Relaxed structures: P4132 Ta3Al2C(100) on R-3m RbNdS2(0001)

3 cells of Ta3Al2C(100) on 10 of RbNdS2(0001), with [010] along [1-100]; the film is strained by +3.2% and −0.7% in the plane and −0.8% along its normal. The learned potential PET-MAD placed the film on the substrate, for up to three pairs of terminations. DFT then relaxed up to 6 Å on each side of the interface, with the rest of the substrate held and the rest of the film rigid, and the same atoms of each slab alone.

The interface (42 Al, 21 C, 30 Nd, 30 Rb, 60 S and 63 Ta atoms), relaxed in r2SCAN+rVV10:
246
Lattice="-6.2937 -3.6337 0 10.4895 -18.1684 0 0 0 50.4" pbc="T T F"
Rb 6.263 -18.185 7.207
Rb 4.165 -14.551 7.207
Rb 2.067 -10.918 7.207
Rb -0.031 -7.284 7.207
Rb -2.129 -3.65 7.207
S 4.21 -19.369 9.246
S 8.363 -19.393 9.198
S 6.265 -15.76 9.198
S 2.112 -15.735 9.246
S 0.014 -12.101 9.246
S 4.167 -12.126 9.198
S -2.084 -8.468 9.246
S 2.069 -8.492 9.198
S -0.029 -4.859 9.198
S -4.182 -4.834 9.246
Nd 6.274 -20.599 10.824
Nd 4.176 -16.965 10.824
Nd 8.402 -16.949 10.751
Nd 2.078 -13.331 10.824
Nd 6.304 -13.315 10.751
Nd -0.02 -9.697 10.824
Nd 4.206 -9.681 10.751
Nd -2.118 -6.064 10.824
Nd 2.108 -6.048 10.751
Nd 0.011 -2.414 10.751
S 6.311 -18.154 12.366
S 4.213 -14.521 12.366
S 8.368 -14.546 12.364
S 2.115 -10.887 12.366
S 6.27 -10.912 12.364
S 0.018 -7.253 12.366
S 4.172 -7.279 12.364
S -2.08 -3.62 12.366
S 2.074 -3.645 12.364
S -0.024 -0.011 12.364
Rb 4.196 -19.38 14.62
Rb 2.098 -15.746 14.62
Rb 6.294 -15.746 14.62
Rb 0 -12.112 14.62
Rb 4.196 -12.112 14.62
Rb -2.098 -8.479 14.62
Rb 2.098 -8.479 14.62
Rb -4.196 -4.845 14.62
Rb 0 -4.845 14.62
Rb -2.098 -1.211 14.62
S 4.196 -16.957 16.914
S 8.392 -16.957 16.914
S 2.098 -13.323 16.914
S 6.294 -13.323 16.914
S 0 -9.69 16.914
S 4.196 -9.69 16.914
S -2.098 -6.056 16.914
S 2.098 -6.056 16.914
S -4.196 -2.422 16.914
S 0 -2.422 16.914
Nd 6.294 -18.168 18.439
Nd 4.196 -14.535 18.439
Nd 8.392 -14.535 18.439
Nd 2.098 -10.901 18.439
Nd 6.294 -10.901 18.439
Nd 0 -7.267 18.439
Nd 4.196 -7.267 18.439
Nd -2.098 -3.634 18.439
Nd 2.098 -3.634 18.439
Nd 0 0 18.439
S 4.196 -19.38 19.965
S 2.098 -15.746 19.965
S 6.294 -15.746 19.965
S 0 -12.112 19.965
S 4.196 -12.112 19.965
S -2.098 -8.479 19.965
S 2.098 -8.479 19.965
S -4.196 -4.845 19.965
S 0 -4.845 19.965
S -2.098 -1.211 19.965
Rb 4.196 -16.957 22.258
Rb 8.392 -16.957 22.258
Rb 2.098 -13.323 22.258
Rb 6.294 -13.323 22.258
Rb 0 -9.69 22.258
Rb 4.196 -9.69 22.258
Rb -2.098 -6.056 22.258
Rb 2.098 -6.056 22.258
Rb -4.196 -2.422 22.258
Rb 0 -2.422 22.258
S 4.156 -14.505 24.429
S 0.017 -14.524 24.496
S -2.087 -10.904 24.523
S 2.085 -10.897 24.513
S 0.011 -7.277 24.5
S -4.179 -7.227 24.503
S -2.106 -3.671 24.458
S 4.168 -21.709 24.622
S 2.172 -18.245 24.589
S 6.389 -18.122 24.585
Nd 6.141 -15.551 25.878
Nd -2.011 -1.437 25.923
Nd 4.179 -12.013 26.045
Nd 0.078 -4.902 26.031
Nd 4.391 -19.263 26.058
Nd 2.051 -15.724 26.071
Nd -0.027 -12.108 26.089
Nd -2.092 -8.489 26.074
Nd 2.127 -8.47 26.074
Nd -4.198 -4.894 26.123
S 6.303 -13.324 27.445
S 6.39 -20.527 27.518
S 4.278 -16.865 27.467
S 2.138 -13.342 27.496
S 0.009 -9.677 27.517
S -2.062 -6.032 27.524
S 2.107 -6.032 27.544
S 0 -2.431 27.487
S 4.193 -9.717 27.618
S 8.908 -16.548 29.491
Rb 4.381 -14.432 29.582
Rb 1.888 -11.085 29.646
Rb 0.049 -7.268 29.606
Rb -1.978 -3.578 29.596
Rb 5.81 -18.287 29.825
Ta 8.64 -16.488 31.754
Ta 5.116 -10.38 31.92
Ta 1.615 -4.344 31.943
Al 2.342 -17.199 31.989
Al -1.16 -11.143 31.953
Al -4.685 -5.13 31.964
C 6.644 -16.384 32.319
C 3.147 -10.287 32.339
C -0.361 -4.272 32.327
Ta 5.278 -20.628 32.622
Ta 1.797 -14.533 32.649
Al -0.946 -0.894 32.64
Al 6.082 -12.961 32.66
Ta -1.719 -8.485 32.673
Al 2.569 -6.928 32.651
Ta 4.731 -15.784 32.992
Ta 1.232 -9.665 32.998
Ta -2.28 -3.638 33.002
Ta 6.832 -18.257 33.486
Ta 3.344 -12.197 33.478
Ta -0.167 -6.15 33.493
Al 3.925 -18.427 33.654
Al 0.437 -12.342 33.669
Al -3.074 -6.298 33.686
C 3.315 -14.365 34.034
C -3.713 -2.258 34.046
Ta 7.326 -15.305 34.124
C -0.197 -8.312 34.061
Ta 0.345 -3.226 34.148
Ta 3.856 -9.266 34.152
Al 9.489 -17.185 34.486
Al 6.003 -11.104 34.5
Al 2.495 -5.061 34.507
Ta 2.265 -16.286 34.707
Ta -1.239 -10.236 34.706
Ta -4.751 -4.181 34.702
Ta 5.029 -13.957 35.254
Ta 1.53 -7.901 35.27
Ta -1.979 -1.85 35.267
Al 5.103 -16.893 35.464
Al 1.618 -10.822 35.466
Al -1.885 -4.771 35.469
Ta 5.599 -19.684 35.841
C 7.189 -13.992 35.839
Ta 2.101 -13.624 35.837
Ta -1.397 -7.569 35.845
C 0.187 -1.88 35.845
C 3.694 -7.928 35.853
Al 7.552 -17.453 36.197
Al 4.058 -11.4 36.204
Al 0.553 -5.343 36.209
Ta 2.858 -18.568 36.426
Ta -0.632 -12.505 36.432
Ta -4.139 -6.453 36.437
Ta 6.851 -12.22 37.067
Ta 3.353 -6.157 37.07
Ta -0.146 -0.104 37.066
Al 3.553 -15.726 37.239
Al 0.057 -9.67 37.239
Al -3.44 -3.614 37.239
C 4.254 -19.786 37.627
Ta 6.446 -15.152 37.595
C 0.758 -13.73 37.627
Ta 2.949 -9.096 37.595
C -2.739 -7.674 37.627
Ta -0.547 -3.04 37.595
Al 7.755 -19.372 37.992
Al 4.259 -13.316 37.992
Al 0.762 -7.26 37.992
Ta 5.241 -17.856 38.166
Ta 1.745 -11.8 38.166
Ta -1.752 -5.743 38.166
Ta 8.691 -16.598 38.761
Ta 5.195 -10.542 38.761
Ta 1.698 -4.485 38.761
Al 2.347 -17.271 38.968
Al -1.149 -11.215 38.968
Al -4.646 -5.158 38.968
C 6.51 -16.509 39.338
C 3.013 -10.453 39.338
C -0.483 -4.397 39.338
Ta 5.365 -20.516 39.374
Ta 1.868 -14.46 39.374
Ta -1.629 -8.404 39.374
Al 6.202 -13.034 39.736
Al 2.706 -6.978 39.736
Al -0.791 -0.921 39.736
Ta 4.588 -15.547 39.942
Ta 1.092 -9.491 39.942
Ta -2.405 -3.435 39.942
Ta 6.949 -18.311 40.512
Ta 3.452 -12.255 40.512
Ta -0.044 -6.198 40.512
Al 3.919 -18.392 40.719
Al 0.422 -12.336 40.719
Al -3.074 -6.28 40.719
Ta 7.34 -15.382 40.99
Ta 3.843 -9.325 40.99
Ta 0.347 -3.269 40.99
C 3.291 -14.403 41.194
C -0.205 -8.346 41.194
C -3.702 -2.29 41.194
Al 9.546 -17.183 41.546
Al 6.05 -11.127 41.546
Al 2.553 -5.071 41.546
Ta 2.172 -16.287 41.659
Ta -1.325 -10.231 41.659
Ta -4.821 -4.175 41.659
Ta 5.274 -13.879 42.271
Ta 1.778 -7.823 42.271
Ta -1.719 -1.766 42.271
Ta 5.589 -19.587 42.611
Al 4.913 -16.841 42.613
Ta 2.093 -13.53 42.611
Al 1.416 -10.785 42.613
Ta -1.404 -7.474 42.611
Al -2.08 -4.729 42.613
C 7.28 -14.126 42.797
C 3.783 -8.069 42.797
C 0.287 -2.013 42.797
Ta 2.725 -18.632 43.248
Al 7.513 -17.486 43.18
Ta -0.772 -12.575 43.248
Al 4.016 -11.43 43.18
Ta -4.268 -6.519 43.248
Al 0.52 -5.374 43.18

The strained slab of P4132 Ta3Al2C(100) alone (42 Al, 21 C and 63 Ta atoms), relaxed in r2SCAN+rVV10:
126
Lattice="-6.2937 -3.6337 0 10.4895 -18.1684 0 0 0 25.6" pbc="T T F"
Al 2.384 -17.196 7.143
Ta 8.628 -16.433 7.143
Al -1.112 -11.14 7.143
Ta 5.132 -10.377 7.143
Al -4.609 -5.084 7.143
Ta 1.636 -4.321 7.143
C 6.668 -16.369 7.555
C 3.172 -10.312 7.555
C -0.325 -4.256 7.555
Ta 5.305 -20.568 7.827
Ta 1.808 -14.512 7.827
Al 6.098 -12.956 7.821
Ta -1.688 -8.456 7.827
Al 2.602 -6.9 7.821
Al -0.895 -0.844 7.821
Ta 4.759 -15.737 8.149
Ta 1.262 -9.681 8.149
Ta -2.234 -3.625 8.149
Ta 6.87 -18.244 8.692
Ta 3.373 -12.188 8.692
Ta -0.123 -6.132 8.692
Al 3.956 -18.39 8.884
Al 0.459 -12.333 8.884
Al -3.037 -6.277 8.884
C 3.329 -14.355 9.219
C -0.167 -8.299 9.219
C -3.664 -2.243 9.219
Ta 7.372 -15.305 9.346
Ta 3.876 -9.249 9.346
Ta 0.379 -3.193 9.346
Al 9.524 -17.155 9.694
Al 6.028 -11.099 9.694
Al 2.531 -5.043 9.694
Ta 2.286 -16.265 9.888
Ta -1.21 -10.209 9.888
Ta -4.707 -4.153 9.888
Ta 5.045 -13.945 10.448
Ta 1.549 -7.889 10.448
Ta -1.948 -1.833 10.448
Al 5.14 -16.856 10.656
Al 1.644 -10.8 10.656
Al -1.853 -4.743 10.656
Ta 5.628 -19.66 11.031
C 7.218 -13.957 11.04
Ta 2.132 -13.604 11.031
C 3.721 -7.901 11.04
Ta -1.365 -7.548 11.031
C 0.225 -1.845 11.04
Al 7.581 -17.434 11.401
Al 4.085 -11.378 11.401
Al 0.588 -5.322 11.401
Ta 2.89 -18.538 11.626
Ta -0.607 -12.482 11.626
Ta -4.103 -6.425 11.626
Ta 6.876 -12.188 12.257
Ta 3.38 -6.132 12.257
Ta -0.117 -0.076 12.257
Al 3.584 -15.7 12.43
Al 0.088 -9.644 12.43
Al -3.409 -3.588 12.43
C 4.285 -19.76 12.817
Ta 6.476 -15.126 12.786
C 0.789 -13.704 12.817
Ta 2.98 -9.07 12.786
C -2.708 -7.648 12.817
Ta -0.517 -3.014 12.786
Al 7.786 -19.346 13.183
Al 4.289 -13.29 13.183
Al 0.793 -7.234 13.183
Ta 5.272 -17.83 13.356
Ta 1.775 -11.773 13.356
Ta -1.721 -5.717 13.356
Ta 8.722 -16.572 13.952
Ta 5.226 -10.515 13.952
Ta 1.729 -4.459 13.952
Al 2.378 -17.245 14.159
Al -1.118 -11.188 14.159
Al -4.615 -5.132 14.159
C 6.541 -16.483 14.529
C 3.044 -10.427 14.529
C -0.452 -4.37 14.529
Ta 5.395 -20.49 14.565
Ta 1.899 -14.434 14.565
Ta -1.598 -8.378 14.565
Al 6.233 -13.008 14.927
Al 2.736 -6.952 14.927
Al -0.76 -0.895 14.927
Ta 4.619 -15.521 15.133
Ta 1.123 -9.465 15.133
Ta -2.374 -3.409 15.133
Ta 6.979 -18.285 15.703
Ta 3.483 -12.228 15.703
Ta -0.014 -6.172 15.703
Al 3.949 -18.366 15.91
Al 0.453 -12.31 15.91
Al -3.044 -6.254 15.91
Ta 7.371 -15.355 16.181
Ta 3.874 -9.299 16.181
Ta 0.378 -3.243 16.181
C 3.322 -14.377 16.384
C -0.175 -8.32 16.384
C -3.671 -2.264 16.384
Al 9.577 -17.157 16.737
Al 6.081 -11.101 16.737
Al 2.584 -5.045 16.737
Ta 2.203 -16.261 16.85
Ta -1.294 -10.205 16.85
Ta -4.79 -4.149 16.85
Ta 5.305 -13.853 17.461
Ta 1.809 -7.797 17.461
Ta -1.688 -1.74 17.461
Ta 5.62 -19.561 17.802
Al 4.944 -16.815 17.804
Ta 2.124 -13.504 17.802
Al 1.447 -10.759 17.804
Ta -1.373 -7.448 17.802
Al -2.049 -4.703 17.804
C 7.31 -14.1 17.988
C 3.814 -8.043 17.988
C 0.317 -1.987 17.988
Ta 2.756 -18.606 18.439
Al 7.544 -17.46 18.371
Ta -0.741 -12.549 18.439
Al 4.047 -11.404 18.371
Ta -4.237 -6.493 18.439
Al 0.551 -5.348 18.371

The interface (42 Al, 21 C, 30 Nd, 30 Rb, 60 S and 63 Ta atoms), relaxed in r2SCAN+rVV10:
246
Lattice="-6.2937 -3.6337 0 10.4895 -18.1684 0 0 0 50.4" pbc="T T F"
Rb 6.263 -18.185 6.701
Rb 4.165 -14.551 6.701
Rb 2.067 -10.918 6.701
Rb -0.031 -7.284 6.701
Rb -2.129 -3.65 6.701
S 4.21 -19.369 8.74
S 8.363 -19.393 8.692
S 6.265 -15.76 8.692
S 2.112 -15.735 8.74
S 0.014 -12.101 8.74
S 4.167 -12.126 8.692
S -2.084 -8.468 8.74
S 2.069 -8.492 8.692
S -0.029 -4.859 8.692
S -4.182 -4.834 8.74
Nd 8.402 -16.949 10.245
Nd 6.304 -13.315 10.245
Nd 4.206 -9.681 10.245
Nd 2.108 -6.048 10.245
Nd 0.011 -2.414 10.245
Nd 6.274 -20.599 10.319
Nd 4.176 -16.965 10.319
Nd 2.078 -13.331 10.319
Nd -0.02 -9.697 10.319
Nd -2.118 -6.064 10.319
S 6.311 -18.154 11.86
S 4.213 -14.521 11.86
S 8.368 -14.546 11.858
S 2.115 -10.887 11.86
S 6.27 -10.912 11.858
S 0.018 -7.253 11.86
S 4.172 -7.279 11.858
S -2.08 -3.62 11.86
S 2.074 -3.645 11.858
S -0.024 -0.011 11.858
Rb 4.196 -19.38 14.114
Rb 2.098 -15.746 14.114
Rb 6.294 -15.746 14.114
Rb 0 -12.112 14.114
Rb 4.196 -12.112 14.114
Rb -2.098 -8.479 14.114
Rb 2.098 -8.479 14.114
Rb -4.196 -4.845 14.114
Rb 0 -4.845 14.114
Rb -2.098 -1.211 14.114
S 4.196 -16.957 16.408
S 8.392 -16.957 16.408
S 2.098 -13.323 16.408
S 6.294 -13.323 16.408
S 0 -9.69 16.408
S 4.196 -9.69 16.408
S -2.098 -6.056 16.408
S 2.098 -6.056 16.408
S -4.196 -2.422 16.408
S 0 -2.422 16.408
Nd 6.294 -18.168 17.933
Nd 4.196 -14.535 17.933
Nd 8.392 -14.535 17.933
Nd 2.098 -10.901 17.933
Nd 6.294 -10.901 17.933
Nd 0 -7.267 17.933
Nd 4.196 -7.267 17.933
Nd -2.098 -3.634 17.933
Nd 2.098 -3.634 17.933
Nd 0 0 17.933
S 4.196 -19.38 19.459
S 2.098 -15.746 19.459
S 6.294 -15.746 19.459
S 0 -12.112 19.459
S 4.196 -12.112 19.459
S -2.098 -8.479 19.459
S 2.098 -8.479 19.459
S -4.196 -4.845 19.459
S 0 -4.845 19.459
S -2.098 -1.211 19.459
Rb 4.196 -16.957 21.752
Rb 8.392 -16.957 21.752
Rb 2.098 -13.323 21.752
Rb 6.294 -13.323 21.752
Rb 0 -9.69 21.752
Rb 4.196 -9.69 21.752
Rb -2.098 -6.056 21.752
Rb 2.098 -6.056 21.752
Rb -4.196 -2.422 21.752
Rb 0 -2.422 21.752
S 2.119 -18.166 24.026
S 6.277 -18.189 24.029
S 0.011 -14.516 24.028
S 4.19 -14.534 24.013
S -2.087 -10.901 24.034
S 2.076 -10.909 24.026
S -4.186 -7.258 24.021
S -0.014 -7.28 24.018
S -6.291 -3.63 24.038
S -2.115 -3.634 24.022
Nd 6.316 -15.745 25.528
Nd 4.206 -12.093 25.542
Nd 0.013 -4.836 25.525
Nd 4.172 -19.405 25.608
Nd 2.086 -15.745 25.574
Nd -0.024 -12.123 25.614
Nd -2.121 -8.495 25.585
Nd 2.107 -8.477 25.554
Nd -4.218 -4.853 25.594
Nd -2.092 -1.207 25.569
S 4.204 -16.946 27.048
S 6.3 -13.326 27.03
S 2.073 -6.063 27.048
S -2.089 -6.049 27.036
S 8.355 -16.971 27.069
S 2.12 -13.309 27.065
S 0.003 -9.677 27.082
S 4.167 -9.703 27.069
S -4.177 -2.432 27.09
S -0.008 -2.439 27.065
Rb 4.269 -14.524 29.043
Rb -0.054 -7.217 29.092
Rb 6.186 -18.186 29.16
Rb 2.067 -10.911 29.208
Rb -2.018 -3.703 29.158
C -0.474 -5.531 32.147
C 6.545 -17.628 32.2
Ta 7.561 -13.603 32.233
C 3.027 -11.582 32.176
Ta 4.07 -7.542 32.23
Ta 0.579 -1.494 32.228
Al 3.112 -14.965 32.4
Al -0.349 -8.924 32.373
Al -3.878 -2.844 32.363
Ta 8.28 -18.644 32.509
Ta 4.774 -12.567 32.518
Ta 1.277 -6.503 32.521
Ta 5.99 -15.849 32.999
Ta 2.511 -9.805 33.005
Ta -0.97 -3.759 32.997
Al 8.985 -15.748 33.229
Al 5.489 -9.691 33.236
Al 2 -3.635 33.238
C 6.152 -13.702 33.71
C 2.659 -7.648 33.703
C -0.833 -1.605 33.705
Ta 5.629 -18.709 33.801
Ta 2.129 -12.655 33.802
Ta -1.365 -6.602 33.787
Al 3.366 -16.937 34.088
Al -0.13 -10.878 34.088
Al -3.622 -4.815 34.078
Ta 4.357 -21.417 34.202
Ta 0.86 -15.355 34.212
Ta -2.627 -9.299 34.206
Ta 4.367 -14.08 34.883
Ta 0.874 -8.027 34.879
Ta -2.626 -1.973 34.875
Al 7.796 -17.226 35.046
Al 0.804 -5.111 35.048
Al 4.299 -11.167 35.051
C 5.693 -20.093 35.43
Ta 7.299 -14.434 35.446
C 2.197 -14.034 35.436
Ta 3.803 -8.375 35.448
C -1.294 -7.974 35.428
Ta 0.309 -2.321 35.449
Al 5.337 -16.637 35.781
Al 1.84 -10.581 35.782
Al -1.657 -4.526 35.779
Ta 3.724 -19.17 36.006
Ta 0.226 -13.112 36.007
Ta -3.265 -7.056 36.005
Ta 2.537 -15.802 36.641
Ta -0.959 -9.743 36.639
Ta -4.455 -3.69 36.638
Al 9.357 -18.359 36.808
Al 5.861 -12.302 36.811
Al 2.366 -6.246 36.809
Ta 6.438 -18.921 37.167
C 2.363 -17.944 37.207
Ta 2.941 -12.865 37.172
C -1.133 -11.885 37.207
Ta -0.554 -6.808 37.168
C -4.628 -5.831 37.206
Al 5.147 -14.711 37.581
Al 1.65 -8.655 37.581
Al -1.846 -2.599 37.581
Ta 7.656 -16.227 37.748
Ta 4.16 -10.171 37.748
Ta 0.663 -4.115 37.748
Ta 4.189 -17.493 38.386
Ta 0.692 -11.437 38.386
Ta -2.804 -5.381 38.386
Al 4.257 -20.427 38.533
Al 0.761 -14.37 38.533
Al -2.736 -8.314 38.533
C 6.35 -17.6 38.929
Ta 7.532 -13.569 38.943
C 2.853 -11.543 38.929
Ta 4.036 -7.513 38.943
C -0.643 -5.487 38.929
Ta 0.539 -1.457 38.943
Al 3.204 -14.967 39.32
Al -0.293 -8.911 39.32
Al -3.789 -2.855 39.32
Ta 8.284 -18.516 39.51
Ta 4.788 -12.46 39.51
Ta 1.291 -6.404 39.51
Ta 5.969 -15.807 40.135
Ta 2.473 -9.751 40.135
Ta -1.024 -3.695 40.135
Al 8.952 -15.71 40.312
Al 5.456 -9.654 40.312
Al 1.959 -3.598 40.312
Ta 5.563 -18.736 40.683
C 6.162 -13.658 40.7
Ta 2.067 -12.68 40.683
C 2.665 -7.602 40.7
Ta -1.43 -6.624 40.683
C -0.831 -1.546 40.7
Al 3.374 -16.945 41.08
Al -0.123 -10.889 41.08
Al -3.619 -4.833 41.08
Ta 4.373 -21.42 41.178
Ta 0.876 -15.364 41.178
Ta -2.62 -9.308 41.178
Ta 4.3 -14.049 41.908
Ta 0.803 -7.993 41.908
Ta -2.693 -1.937 41.908
Al 7.773 -17.231 42.151
Al 4.277 -11.175 42.151
Al 0.78 -5.119 42.151
Ta 7.354 -14.427 42.272
Ta 3.857 -8.371 42.272
Ta 0.361 -2.315 42.272
C 5.681 -20.037 42.488
C 2.185 -13.981 42.488
C -1.312 -7.925 42.488
Ta 3.774 -19.233 42.908
Al 5.19 -16.528 42.893
Ta 0.277 -13.176 42.908
Al 1.693 -10.472 42.893
Ta -3.219 -7.12 42.908
Al -1.803 -4.416 42.893
Ta 2.441 -15.845 43.433
Ta -1.056 -9.788 43.433
Ta -4.552 -3.732 43.433
Al 9.504 -18.484 43.724
Al 6.007 -12.428 43.724
Al 2.511 -6.371 43.724

The strained slab of P4132 Ta3Al2C(100) alone (42 Al, 21 C and 63 Ta atoms), relaxed in r2SCAN+rVV10:
126
Lattice="-6.2937 -3.6337 0 10.4895 -18.1684 0 0 0 25.6" pbc="T T F"
C 6.538 -17.642 7.017
C 3.041 -11.586 7.018
C -0.455 -5.53 7.018
Ta 7.584 -13.602 7.068
Ta 4.088 -7.546 7.068
Ta 0.591 -1.49 7.068
Al 3.14 -14.965 7.158
Al -0.356 -8.909 7.158
Al -3.853 -2.853 7.158
Ta 8.274 -18.642 7.312
Ta 4.777 -12.586 7.312
Ta 1.281 -6.53 7.312
Ta 5.997 -15.861 7.813
Ta 2.501 -9.805 7.813
Ta -0.996 -3.749 7.813
Al 8.984 -15.754 8.053
Al 5.487 -9.698 8.053
Al 1.991 -3.641 8.053
C 6.154 -13.71 8.519
C 2.658 -7.654 8.519
C -0.839 -1.597 8.519
Ta 5.629 -18.717 8.609
Ta 2.132 -12.661 8.609
Ta -1.364 -6.604 8.609
Al 3.375 -16.932 8.894
Al -0.122 -10.876 8.894
Al -3.618 -4.82 8.894
Ta 4.356 -21.418 9.02
Ta 0.859 -15.361 9.02
Ta -2.638 -9.305 9.02
Ta 4.371 -14.083 9.69
Ta 0.874 -8.027 9.69
Ta -2.622 -1.971 9.69
Al 7.794 -17.231 9.858
Al 4.297 -11.175 9.858
Al 0.801 -5.119 9.858
C 5.696 -20.099 10.243
C 2.2 -14.043 10.243
C -1.297 -7.986 10.243
Ta 7.301 -14.437 10.261
Ta 3.805 -8.381 10.261
Ta 0.308 -2.325 10.261
Al 5.337 -16.642 10.592
Al 1.84 -10.585 10.592
Al -1.656 -4.529 10.592
Ta 3.726 -19.174 10.817
Ta 0.229 -13.118 10.817
Ta -3.267 -7.062 10.817
Ta 2.54 -15.808 11.451
Ta -0.956 -9.751 11.451
Ta -4.453 -3.695 11.451
Al 9.359 -18.364 11.62
Al 5.862 -12.307 11.62
Al 2.366 -6.251 11.62
Ta 6.44 -18.927 11.98
C 2.366 -17.948 12.018
Ta 2.943 -12.87 11.98
C -1.13 -11.892 12.018
Ta -0.553 -6.814 11.98
C -4.627 -5.836 12.018
Al 5.149 -14.717 12.392
Al 1.653 -8.661 12.392
Al -1.844 -2.604 12.392
Ta 7.659 -16.232 12.559
Ta 4.162 -10.176 12.559
Ta 0.666 -4.12 12.559
Ta 4.191 -17.498 13.198
Ta 0.695 -11.442 13.198
Ta -2.802 -5.386 13.198
Al 4.26 -20.432 13.344
Al 0.763 -14.376 13.344
Al -2.733 -8.32 13.344
C 6.352 -17.605 13.741
C 2.856 -11.549 13.741
C -0.641 -5.492 13.741
Ta 7.535 -13.574 13.755
Ta 4.038 -7.518 13.755
Ta 0.542 -1.462 13.755
Al 3.206 -14.973 14.132
Al -0.29 -8.917 14.132
Al -3.787 -2.86 14.132
Ta 8.287 -18.521 14.322
Ta 4.79 -12.465 14.322
Ta 1.294 -6.409 14.322
Ta 5.972 -15.812 14.946
Ta 2.475 -9.756 14.946
Ta -1.021 -3.7 14.946
Al 8.954 -15.715 15.124
Al 5.458 -9.659 15.124
Al 1.962 -3.603 15.124
Ta 5.566 -18.741 15.494
C 6.164 -13.663 15.511
Ta 2.069 -12.685 15.494
C 2.668 -7.607 15.511
Ta -1.427 -6.629 15.494
C -0.829 -1.551 15.511
Al 3.376 -16.95 15.892
Al -0.121 -10.894 15.892
Al -3.617 -4.838 15.892
Ta 4.375 -21.425 15.989
Ta 0.878 -15.369 15.989
Ta -2.618 -9.313 15.989
Ta 4.302 -14.055 16.719
Ta 0.805 -7.998 16.719
Ta -2.691 -1.942 16.719
Al 7.776 -17.236 16.963
Al 4.279 -11.18 16.963
Al 0.783 -5.124 16.963
Ta 7.356 -14.432 17.083
Ta 3.86 -8.376 17.083
Ta 0.363 -2.32 17.083
C 5.684 -20.042 17.299
C 2.187 -13.986 17.299
C -1.309 -7.93 17.299
Ta 3.776 -19.238 17.719
Al 5.192 -16.534 17.704
Ta 0.28 -13.182 17.719
Al 1.696 -10.477 17.704
Ta -3.217 -7.125 17.719
Al -1.801 -4.421 17.704
Ta 2.443 -15.85 18.244
Ta -1.053 -9.794 18.244
Ta -4.55 -3.738 18.244
Al 9.506 -18.489 18.535
Al 6.01 -12.433 18.535
Al 2.513 -6.377 18.535
